Relaxed structures: R-3 MgTiO3(0001) on R-3 Y6WO12(10-11)

4 cells of MgTiO3(0001) on 2 of Y6WO12(10-11), with [10-10] along [10-1-2]; the film is strained by −3.5% and −4.3% in the plane and +2.9% along its normal. The learned potential PET-MAD placed the film on the substrate, for up to three pairs of terminations. DFT then relaxed up to 6 Å on each side of the interface, with the rest of the substrate held and the rest of the film rigid, and the same atoms of each slab alone.

The interface (Mg32O168Ti32W6Y36), relaxed in r2SCAN+rVV10:
274
Lattice="5.4516 6.3453 0 -7.3853 6.3453 0 0 0 50.4" pbc="T T F"
O -3.104 2.957 6.79
O -4.07 9.302 6.79
Y -1.005 2.535 6.915
Y -1.972 8.88 6.915
O -0.96 4.581 7.367
Y -3.055 5.119 7.415
Y 3.364 5.119 7.415
O -1.926 10.927 7.367
O -4.982 6.046 7.501
O 1.437 6.046 7.501
O -2.642 7.29 8.243
O 3.776 7.29 8.243
O 0.517 2.553 8.49
Y -4.852 7.969 8.496
Y 1.567 7.969 8.496
O -0.449 8.898 8.49
Y 0.474 4.734 9.022
Y -0.493 11.079 9.022
O -3.574 4.269 9.31
O 2.845 4.269 9.31
O -6.118 6.669 9.979
O 0.3 6.669 9.979
Y -0.646 1.453 10.183
Y -1.613 7.798 10.183
O -1.067 3.812 10.608
O -2.034 10.157 10.608
O -4.063 8.526 10.85
O 2.356 8.526 10.85
W -2.922 4.072 11.121
W 3.497 4.072 11.121
O -2.678 6.007 11.288
O 3.741 6.007 11.288
O -4.735 4.374 11.643
O 1.683 4.374 11.643
Y -5.152 6.725 11.983
Y 1.267 6.725 11.983
O 0.31 1.553 12.192
O -0.657 7.899 12.192
O -2.338 3.96 12.935
O -3.305 10.306 12.935
Y 0.039 3.539 13.047
Y -0.928 9.884 13.047
Y -1.908 6.523 13.519
Y 4.51 6.523 13.519
O -6.323 5.676 13.64
O 0.095 5.676 13.64
O -4.012 7.173 13.785
O 2.406 7.173 13.785
O -0.822 2.142 14.637
O -1.789 8.487 14.637
O 1.489 3.639 14.782
O 0.522 9.984 14.782
Y -2.926 2.792 14.903
Y -3.892 9.137 14.903
Y -4.873 5.776 15.374
Y 1.546 5.776 15.374
O -2.496 5.354 15.486
O 3.923 5.354 15.486
O -5.144 7.761 16.23
O 1.274 7.761 16.23
Y 0.318 2.59 16.439
Y -0.649 8.935 16.439
O -0.076 4.934 16.874
O -1.043 11.28 16.874
O -2.151 3.307 17.134
O -3.118 9.653 17.134
W -1.934 5.22 17.333
W 4.485 5.22 17.333
O -0.749 0.787 17.533
O -1.716 7.132 17.533
O -3.792 5.506 17.793
O 2.627 5.506 17.793
Y -4.185 7.85 18.227
Y 2.234 7.85 18.227
O 1.277 2.679 18.437
O 0.31 9.024 18.437
O -1.371 5.086 19.18
O -2.338 11.431 19.18
Y -5.413 4.664 19.292
Y 1.006 4.664 19.292
Y 0.007 1.297 19.726
Y -0.922 7.72 19.731
O -5.369 6.809 19.875
O 1.037 6.806 19.912
O -3.053 8.303 20.021
O -2.1 1.902 20.064
O 0.148 3.202 20.849
O -0.82 9.68 20.919
O -3.928 4.77 21.028
O 2.438 4.757 21.052
Y -2.931 10.211 21.121
Y -1.962 3.85 21.201
O -1.525 6.395 21.543
Y -3.966 6.905 21.602
O 4.81 6.365 21.708
Y 2.458 6.928 21.718
O -3.999 8.882 22.55
O 2.376 8.885 22.619
Y 1.289 3.688 22.679
O -5.676 6.181 22.919
Y 0.469 10.191 22.894
W -0.903 6.441 23.242
O -0.99 4.468 23.308
O 0.979 6.013 23.333
O -0.443 8.175 23.352
W -0.085 0.087 23.466
O 0.236 1.841 23.929
O 3.576 6.591 23.977
O -2.518 6.762 24.035
O -1.957 10.938 24.04
O -3.671 4.43 24.397
O 2.195 3.765 24.554
Y -2.19 2.959 24.735
Y -3.414 8.916 24.735
Mg 2.057 5.657 25.158
Mg -3.04 5.823 25.729
Mg 0.978 2.726 25.82
Mg -1.641 10.935 26.071
O -1.554 4.742 26.445
O -6.989 6.406 26.406
O -4.943 8.014 26.421
O -0.808 2.354 26.537
O 0.127 6.934 26.507
O -0.598 9.456 26.521
O -2.485 7.633 26.568
O -3.365 10.202 26.605
O -3.299 2.841 26.661
O 1.278 4.468 26.713
O -4.635 5.413 26.667
O 3.046 6.359 26.666
Ti -0.129 5.419 27.417
Ti 4.5 7.086 27.456
Ti 0.835 10.109 27.468
Ti -3.673 8.661 27.648
Ti -0.94 8.001 27.779
Ti -5.542 6.5 27.937
Ti -1.909 3.326 28.007
Ti 2.67 4.99 28.028
O 0.511 1.162 28.799
O 4.234 5.591 28.846
O -1.153 6.432 28.796
O 0.451 8.734 28.844
O -0.332 11.257 28.834
O 2.576 3.312 28.894
O -0.412 3.977 28.867
O -3.214 4.298 28.873
O 1.384 5.877 28.918
O -4.107 7.158 28.897
O 3.428 8.073 28.89
O -2.237 8.978 28.873
Mg 0.881 2.813 29.84
Mg -2.797 5.984 29.842
Mg 1.742 7.585 29.844
Mg -1.936 10.71 29.843
Mg -0.061 5.442 30.34
Mg 4.526 7.027 30.345
Mg 0.806 10.207 30.342
Mg -3.746 8.606 30.41
O -0.557 2.378 31.327
O 1.22 4.248 31.321
O -1.727 4.963 31.331
O -4.249 5.551 31.327
O 2.845 6.55 31.331
O 0.323 7.137 31.327
O -2.473 7.421 31.321
O -5.419 8.136 31.331
O 2.099 9.007 31.321
O -0.847 9.722 31.331
O -3.37 10.31 31.327
O -1.593 12.18 31.321
Ti -1.874 3.336 32.176
Ti 2.698 4.923 32.176
Ti -5.567 6.509 32.176
Ti -0.994 8.095 32.176
Ti 0.875 2.801 32.764
Ti -2.817 5.974 32.764
Ti 1.755 7.56 32.764
Ti -1.938 10.733 32.764
O 0.727 1.176 33.611
O 2.352 3.477 33.619
O -0.446 3.761 33.611
O -2.966 4.349 33.611
O 4.126 5.347 33.611
O 1.606 5.935 33.611
O -1.341 6.649 33.619
O -4.139 6.933 33.611
O 3.231 8.236 33.619
O 0.434 8.52 33.611
O -2.087 9.108 33.611
O -0.461 11.408 33.619
Mg -0.062 5.452 34.584
Mg 4.511 7.039 34.584
Mg -3.754 8.625 34.584
Mg 0.818 10.212 34.584
Mg -1.877 3.328 35.094
Mg 2.695 4.914 35.094
Mg -5.57 6.501 35.094
Mg -0.997 8.087 35.094
O -0.597 2.133 36.058
O 1.028 4.434 36.068
O -1.494 5.022 36.064
O -4.29 5.306 36.058
O 3.078 6.608 36.064
O 0.282 6.892 36.058
O -2.664 7.607 36.068
O -5.187 8.194 36.064
O 1.908 9.193 36.068
O -0.615 9.781 36.064
O -3.411 10.065 36.058
O -1.785 12.366 36.068
Ti 0.881 2.808 36.913
Ti -2.812 5.98 36.913
Ti 1.761 7.566 36.913
Ti -1.932 10.739 36.913
Ti -0.063 5.445 37.501
Ti 4.51 7.031 37.501
Ti -3.755 8.617 37.501
Ti 0.817 10.204 37.501
O 2.309 3.232 38.348
O -0.211 3.82 38.347
O 4.361 5.406 38.347
O -1.384 6.405 38.348
O -3.904 6.993 38.347
O 3.188 7.991 38.348
O 0.668 8.579 38.347
O -0.504 11.164 38.348
O 0.535 1.362 38.355
O -3.158 4.534 38.355
O 1.414 6.121 38.355
O -2.278 9.293 38.355
Mg -1.88 3.341 39.34
Mg 2.692 4.927 39.34
Mg -5.572 6.513 39.34
Mg -1 8.1 39.34
Mg 0.874 2.804 39.82
Mg -2.818 5.977 39.82
Mg 1.754 7.563 39.82
Mg -1.939 10.736 39.82
O -0.774 2.309 40.823
O -3.325 2.9 40.818
O 1.247 4.487 40.818
O -1.549 4.806 40.817
O -4.466 5.481 40.823
O -7.018 6.073 40.818
O 3.023 6.392 40.817
O 0.106 7.068 40.823
O -2.446 7.659 40.818
O -5.242 7.978 40.817
O -0.67 9.565 40.817
O -3.587 10.24 40.823
Ti -0.061 5.452 41.721
Ti 4.511 7.039 41.721
Ti -3.754 8.625 41.721
Ti 0.818 10.211 41.721
Ti -1.886 3.334 42.203
Ti 2.686 4.92 42.203
Ti -5.579 6.506 42.203
Ti -1.006 8.093 42.203
O 0.493 1.056 43.096
O -1.991 1.751 43.095
O 2.582 3.337 43.095
O -0.457 4.023 43.094
O -3.199 4.229 43.096
O -5.683 4.924 43.095
O 4.115 5.609 43.094
O 1.373 5.815 43.096
O -1.111 6.51 43.095
O -4.149 7.195 43.094
O 0.423 8.782 43.094
O -2.32 8.988 43.096
Mg 0.865 2.812 43.588
Mg -2.827 5.984 43.588
Mg 1.745 7.571 43.588
Mg -1.948 10.743 43.588
